Relaxed structures from a DFT study of gaseous SbCl2(OMe); name: dichloro(methoxo)antimony

They can include metastable forms and fragments. An ion may have rearranged or come apart. Learned potentials proposed many of the starting structures.

The neutral form of SbCl2(OMe) (1 C, 2 Cl, 3 H, 1 O and 1 Sb atoms, singlet), relaxed in ωB97X-D3(BJ):
8
pbc="F F F"
Sb 0.145 1.044 1.617
Cl 0.426 2.573 -0.127
Cl 2.233 0.028 1.361
C -0.537 -0.746 -0.628
O -0.895 -0.253 0.66
H 0.429 -1.257 -0.596
H -1.31 -1.455 -0.929
H -0.49 0.067 -1.358

The cation of SbCl2(OMe) (1 C, 2 Cl, 3 H, 1 O and 1 Sb atoms, charge +1, doublet), relaxed in ωB97X-D3(BJ):
8
pbc="F F F"
Sb 0.135 1.283 1.706
Cl 0.676 2.482 -0.152
Cl 1.918 -0.132 1.714
C -0.481 -0.718 -0.696
O -0.977 -0.154 0.445
H 0.517 -0.386 -0.98
H -0.546 -1.818 -0.55
H -1.242 -0.558 -1.487

The anion of SbCl2(OMe) (1 C, 2 Cl, 3 H, 1 O and 1 Sb atoms, charge -1, doublet), relaxed in ωB97X-D3(BJ):
8
pbc="F F F"
Sb 0.779 1.154 1.227
Cl -0.528 2.995 -0.041
Cl 2.306 -0.882 1.748
C -0.5 -0.668 -0.636
O -0.603 -0.119 0.656
H 0.438 -1.228 -0.76
H -1.336 -1.362 -0.784
H -0.557 0.11 -1.409

The neutral form of SbCl(OMe) (1 C, 1 Cl, 3 H, 1 O and 1 Sb atoms, doublet), relaxed in ωB97X-D3(BJ):
7
pbc="F F F"
Sb -0.715 0.496 -1.984
Cl 1.589 0.081 -2.111
C -0.131 -0.105 0.859
O -1.036 -0.252 -0.226
H 0.04 0.951 1.096
H 0.831 -0.576 0.639
H -0.578 -0.594 1.727

The cation of SbCl(OMe) (1 C, 1 Cl, 3 H, 1 O and 1 Sb atoms, charge +1, singlet), relaxed in ωB97X-D3(BJ):
7
pbc="F F F"
Sb -0.067 0.821 -2.033
Cl 1.914 -0.236 -1.84
C -0.333 -0.16 0.839
O -0.793 0.529 -0.35
H -0.337 0.569 1.648
H 0.666 -0.57 0.691
H -1.05 -0.953 1.044

The anion of SbCl(OMe) (1 C, 1 Cl, 3 H, 1 O and 1 Sb atoms, charge -1, singlet), relaxed in ωB97X-D3(BJ):
7
pbc="F F F"
Sb -0.2 0.788 -1.966
Cl 2.103 -0.102 -1.928
C -0.363 -0.124 0.817
O -0.856 -0.385 -0.467
H -0.495 0.931 1.105
H 0.71 -0.354 0.895
H -0.9 -0.754 1.543
